Relaxed crystal structures

COS (R3m), relaxed in r2SCAN+rVV10:
{"group": "R3m", "cell": {"a": 6.016, "c": 5.821}, "sites": [["C", "3a", 0, 0, 0], ["O", "3a", 0, 0, 0.1992], ["S", "3a", 0, 0, 0.7324]]}

Bi3O2S3 (Cmce), relaxed in r2SCAN+rVV10:
{"group": "Cmce", "cell": {"a": 40.746, "b": 5.648, "c": 5.647}, "sites": [["Bi", "8d", 0.0523, 0, 0], ["Bi", "8d", 0.2061, 0, 0], ["Bi", "8d", 0.3873, 0, 0], ["O", "16g", 0.0816, 0.2406, 0.2593], ["S", "8d", 0.1443, 0, 0], ["S", "8d", 0.2871, 0, 0], ["S", "8f", 0, 0.3716, 0.1287]]}

Ca4MgO5 (I4), relaxed in r2SCAN+rVV10:
{"group": "I4", "cell": {"a": 7.378, "c": 4.718}, "sites": [["Ca", "8c", 0.1, 0.297, 0], ["Mg", "2a", 0, 0, 0.4856], ["O", "2a", 0, 0, 0.0176], ["O", "8c", 0.0927, 0.2851, 0.5014]]}
